Relaxed crystal structures

Zr3OsB4 (Pmmm), relaxed in r2SCAN:
{"group": "Pmmm", "cell": {"a": 3.206, "b": 3.484, "c": 8.683}, "sites": [["Zr", "1a", 0, 0, 0], ["Zr", "2s", 0.5, 0, 0.3151], ["B", "2t", 0.5, 0.5, 0.1057], ["B", "2r", 0, 0.5, 0.2143], ["Os", "1g", 0, 0.5, 0.5]]}

Zr4PtB6 (Cmmm), relaxed in r2SCAN:
{"group": "Cmmm", "cell": {"a": 3.179, "b": 22.633, "c": 3.594}, "sites": [["Pt", "2d", 0, 0, 0.5], ["Zr", "4i", 0, 0.4288, 0], ["Zr", "4i", 0, 0.1898, 0], ["B", "4j", 0, 0.1085, 0.5], ["B", "4j", 0, 0.3511, 0.5], ["B", "4j", 0, 0.2702, 0.5]]}

Zr5Os2B8 (Immm), relaxed in r2SCAN:
{"group": "Immm", "cell": {"a": 3.152, "b": 3.551, "c": 31.018}, "sites": [["Zr", "2a", 0, 0, 0], ["Zr", "4j", 0.5, 0, 0.0884], ["Zr", "4i", 0, 0, 0.1762], ["B", "4i", 0, 0, 0.4706], ["B", "4j", 0.5, 0, 0.4409], ["B", "4j", 0.5, 0, 0.3819], ["B", "4i", 0, 0, 0.3513], ["Os", "4i", 0, 0, 0.2721]]}

Zr2ReB3 (Cmcm), relaxed in r2SCAN:
{"group": "Cmcm", "cell": {"a": 3.472, "b": 25.995, "c": 3.176}, "sites": [["Zr", "4c", 0, 0.0529, 0.25], ["Zr", "4c", 0, 0.8424, 0.25], ["B", "4c", 0, 0.4822, 0.25], ["B", "4c", 0, 0.4115, 0.25], ["B", "4c", 0, 0.6252, 0.25], ["Re", "4c", 0, 0.7237, 0.25]]}

Zr3FeB4 (Pmmm), relaxed in r2SCAN:
{"group": "Pmmm", "cell": {"a": 3.182, "b": 3.488, "c": 8.613}, "sites": [["Zr", "1a", 0, 0, 0], ["Zr", "2s", 0.5, 0, 0.3194], ["B", "2t", 0.5, 0.5, 0.1075], ["B", "2r", 0, 0.5, 0.2153], ["Fe", "1g", 0, 0.5, 0.5]]}

Zr3FeB4 (Pmmm), no spin, relaxed in r2SCAN:
{"group": "Pmmm", "cell": {"a": 3.173, "b": 3.464, "c": 8.568}, "sites": [["Zr", "1a", 0, 0, 0], ["Zr", "2s", 0.5, 0, 0.3211], ["B", "2t", 0.5, 0.5, 0.1082], ["B", "2r", 0, 0.5, 0.217], ["Fe", "1g", 0, 0.5, 0.5]]}

Zr7Ir2B10 (Cmmm), relaxed in r2SCAN:
{"group": "Cmmm", "cell": {"a": 3.165, "b": 39.862, "c": 3.569}, "sites": [["Zr", "2a", 0, 0, 0], ["Zr", "4i", 0, 0.4326, 0], ["Zr", "4i", 0, 0.3522, 0], ["Zr", "4i", 0, 0.2157, 0], ["Ir", "4j", 0, 0.1079, 0.5], ["B", "4j", 0, 0.477, 0.5], ["B", "4j", 0, 0.0466, 0.5], ["B", "4j", 0, 0.1694, 0.5], ["B", "4j", 0, 0.3075, 0.5], ["B", "4j", 0, 0.2615, 0.5]]}

Zr2WB2 (P4/mbm), relaxed in r2SCAN:
{"group": "P4/mbm", "cell": {"a": 6.336, "c": 3.433}, "sites": [["Zr", "4h", 0.1841, 0.6841, 0.5], ["W", "2a", 0, 0, 0], ["B", "4g", 0.397, 0.897, 0]]}

Zr4PtB6 (P-6m2), relaxed in r2SCAN:
{"group": "P-6m2", "cell": {"a": 3.167, "c": 15.007}, "sites": [["Zr", "2g", 0, 0, 0.1185], ["Zr", "2g", 0, 0, 0.3528], ["B", "1c", "1/3", "2/3", 0], ["B", "1e", "2/3", "1/3", 0], ["B", "2h", "1/3", "2/3", 0.2365], ["B", "2i", "2/3", "1/3", 0.2379], ["Pt", "1d", "1/3", "2/3", 0.5]]}

Zr3RuB4 (Pmmm), relaxed in r2SCAN:
{"group": "Pmmm", "cell": {"a": 3.199, "b": 3.482, "c": 8.699}, "sites": [["Zr", "1a", 0, 0, 0], ["Zr", "2s", 0.5, 0, 0.3162], ["B", "2t", 0.5, 0.5, 0.106], ["B", "2r", 0, 0.5, 0.2132], ["Ru", "1g", 0, 0.5, 0.5]]}

HfZr8Os3B12 (Pmm2), relaxed in r2SCAN:
{"group": "Pmm2", "cell": {"a": 3.203, "b": 10.436, "c": 8.675}, "sites": [["Zr", "1a", 0, 0, 0], ["Zr", "2g", 0, 0.3329, 0.0004], ["Hf", "1c", 0.5, 0, 0.3143], ["Zr", "2h", 0.5, 0.3329, 0.3154], ["Zr", "1c", 0.5, 0, 0.6846], ["Zr", "2h", 0.5, 0.3332, 0.6849], ["Os", "1b", 0, 0.5, 0.5], ["Os", "2g", 0, 0.1641, 0.4987], ["B", "1d", 0.5, 0.5, 0.106], ["B", "2h", 0.5, 0.1656, 0.1062], ["B", "1d", 0.5, 0.5, 0.8945], ["B", "2h", 0.5, 0.1664, 0.8944], ["B", "1b", 0, 0.5, 0.2149], ["B", "2g", 0, 0.1651, 0.2154], ["B", "1b", 0, 0.5, 0.7857], ["B", "2g", 0, 0.1666, 0.7856]]}

HfZr8Os3B12 (Pmm2), relaxed in r2SCAN:
{"group": "Pmm2", "cell": {"a": 3.196, "b": 3.466, "c": 26.156}, "sites": [["Zr", "1a", 0, 0, 0], ["Zr", "1c", 0.5, 0, 0.1055], ["Zr", "1c", 0.5, 0, 0.8946], ["Zr", "1a", 0, 0, 0.211], ["Zr", "1a", 0, 0, 0.789], ["Zr", "1c", 0.5, 0, 0.3156], ["Zr", "1c", 0.5, 0, 0.6844], ["Zr", "1c", 0.5, 0, 0.561], ["Hf", "1c", 0.5, 0, 0.4383], ["Os", "1b", 0, 0.5, 0.3784], ["Os", "1b", 0, 0.5, 0.4991], ["Os", "1b", 0, 0.5, 0.6217], ["B", "1d", 0.5, 0.5, 0.0352], ["B", "1d", 0.5, 0.5, 0.9649], ["B", "1b", 0, 0.5, 0.0703], ["B", "1b", 0, 0.5, 0.9297], ["B", "1b", 0, 0.5, 0.1404], ["B", "1b", 0, 0.5, 0.8596], ["B", "1d", 0.5, 0.5, 0.1757], ["B", "1d", 0.5, 0.5, 0.8243], ["B", "1d", 0.5, 0.5, 0.246], ["B", "1d", 0.5, 0.5, 0.754], ["B", "1b", 0, 0.5, 0.2813], ["B", "1b", 0, 0.5, 0.7187]]}

HfZr8Os3B12 (Pmmm), relaxed in r2SCAN:
{"group": "Pmmm", "cell": {"a": 3.201, "b": 3.472, "c": 26.089}, "sites": [["Hf", "1b", 0.5, 0, 0], ["Os", "2r", 0, 0.5, 0.0601], ["Os", "1h", 0.5, 0.5, 0.5], ["Zr", "2s", 0.5, 0, 0.1227], ["Zr", "2q", 0, 0, 0.2277], ["Zr", "2s", 0.5, 0, 0.3334], ["Zr", "2q", 0, 0, 0.4385], ["B", "2r", 0, 0.5, 0.1571], ["B", "2t", 0.5, 0.5, 0.1925], ["B", "2t", 0.5, 0.5, 0.2628], ["B", "2r", 0, 0.5, 0.2983], ["B", "2r", 0, 0.5, 0.3686], ["B", "2t", 0.5, 0.5, 0.4045]]}
